Relaxed crystal structures

LaNi2Rh3H6 (P3m1), relaxed in r2SCAN:
{"group": "P3m1", "cell": {"a": 5.643, "c": 4.117}, "sites": [["La", "1a", 0, 0, 0], ["Ni", "1b", "1/3", "2/3", 0.0234], ["Ni", "1c", "2/3", "1/3", 0.027], ["Rh", "3d", 0.4921, 0.5079, 0.5144], ["H", "3d", 0.4999, 0.5001, 0.9525], ["H", "3d", 0.8461, 0.1539, 0.4948]]}

LaOsH6 (P-1), relaxed in r2SCAN:
{"group": "P-1", "cell": {"a": 4.206, "b": 4.461, "c": 8.505, "alpha": 96.38, "beta": 99.12, "gamma": 97.94}, "sites": [["La", "1a", 0, 0, 0], ["La", "1b", 0, 0, 0.5], ["Os", "2i", 0.4895, 0.4875, 0.2598], ["H", "2i", 0.1405, 0.5626, 0.6541], ["H", "2i", 0.2426, 0.1688, 0.2876], ["H", "2i", 0.2547, 0.5599, 0.0936], ["H", "2i", 0.2637, 0.2032, 0.7792], ["H", "2i", 0.4296, 0.7394, 0.416], ["H", "2i", 0.4312, 0.7693, 0.8867]]}

NaLaIrH6 (F-43m), relaxed in r2SCAN:
{"group": "F-43m", "cell": {"a": 7.369}, "sites": [["Ir", "4a", 0, 0, 0], ["La", "4c", 0.25, 0.25, 0.25], ["Na", "4d", 0.75, 0.75, 0.75], ["H", "24f", 0.231, 0, 0]]}

KLaWH9 (P-6m2), relaxed in r2SCAN:
{"group": "P-6m2", "cell": {"a": 5.618, "c": 5.188}, "sites": [["W", "1a", 0, 0, 0], ["La", "1c", "1/3", "2/3", 0], ["K", "1f", "2/3", "1/3", 0.5], ["H", "6n", 0.125, 0.875, 0.2511], ["H", "3j", 0.8194, 0.1806, 0]]}

LaReH9 (P-6m2), relaxed in r2SCAN:
{"group": "P-6m2", "cell": {"a": 4.767, "c": 4.631}, "sites": [["Re", "1a", 0, 0, 0], ["La", "1f", "2/3", "1/3", 0.5], ["H", "6n", 0.149, 0.851, 0.2615], ["H", "3j", 0.7973, 0.2027, 0]]}

LaReH9 (P-6m2), relaxed in PBEsol:
{"group": "P-6m2", "cell": {"a": 4.691, "c": 4.572}, "sites": [["Re", "1a", 0, 0, 0], ["La", "1f", "2/3", "1/3", 0.5], ["H", "6n", 0.1528, 0.8472, 0.2654], ["H", "3j", 0.7929, 0.2071, 0]]}

LaMnH9 (P-6m2), relaxed in PBEsol:
{"group": "P-6m2", "cell": {"a": 4.507, "c": 4.406}, "sites": [["Mn", "1a", 0, 0, 0], ["La", "1f", "2/3", "1/3", 0.5], ["H", "6n", 0.1479, 0.8521, 0.2477], ["H", "3j", 0.8017, 0.1983, 0]]}

LiLaWH9 (P-6m2), relaxed in PBEsol:
{"group": "P-6m2", "cell": {"a": 4.816, "c": 4.643}, "sites": [["W", "1a", 0, 0, 0], ["La", "1f", "2/3", "1/3", 0.5], ["Li", "1c", "1/3", "2/3", 0], ["H", "6n", 0.1519, 0.8481, 0.2747], ["H", "3j", 0.7917, 0.2083, 0]]}

LaOsH8 (I-4m2), relaxed in PBEsol:
{"group": "I-4m2", "cell": {"a": 4.7, "c": 6.721}, "sites": [["La", "2a", 0, 0, 0], ["Os", "2b", 0, 0, 0.5], ["H", "8i", 0.2758, 0, 0.334], ["H", "8i", 0.3167, 0, 0.6255]]}

LaRePdH9 (P-6m2), relaxed in PBEsol:
{"group": "P-6m2", "cell": {"a": 4.923, "c": 4.481}, "sites": [["Re", "1a", 0, 0, 0], ["La", "1f", "2/3", "1/3", 0.5], ["Pd", "1c", "1/3", "2/3", 0], ["H", "6n", 0.1501, 0.8499, 0.273], ["H", "3j", 0.7997, 0.2003, 0]]}

LaReH10 (P-6m2), relaxed in r2SCAN:
{"group": "P-6m2", "cell": {"a": 4.641, "c": 4.895}, "sites": [["Re", "1a", 0, 0, 0], ["La", "1f", "2/3", "1/3", 0.5], ["H", "1d", "1/3", "2/3", 0.5], ["H", "6n", 0.1514, 0.8486, 0.2452], ["H", "3j", 0.7952, 0.2048, 0]]}

LaOsH9 (P-6m2), relaxed in r2SCAN:
{"group": "P-6m2", "cell": {"a": 4.697, "c": 4.573}, "sites": [["Os", "1a", 0, 0, 0], ["La", "1f", "2/3", "1/3", 0.5], ["H", "6n", 0.1517, 0.8483, 0.2581], ["H", "3j", 0.792, 0.208, 0]]}
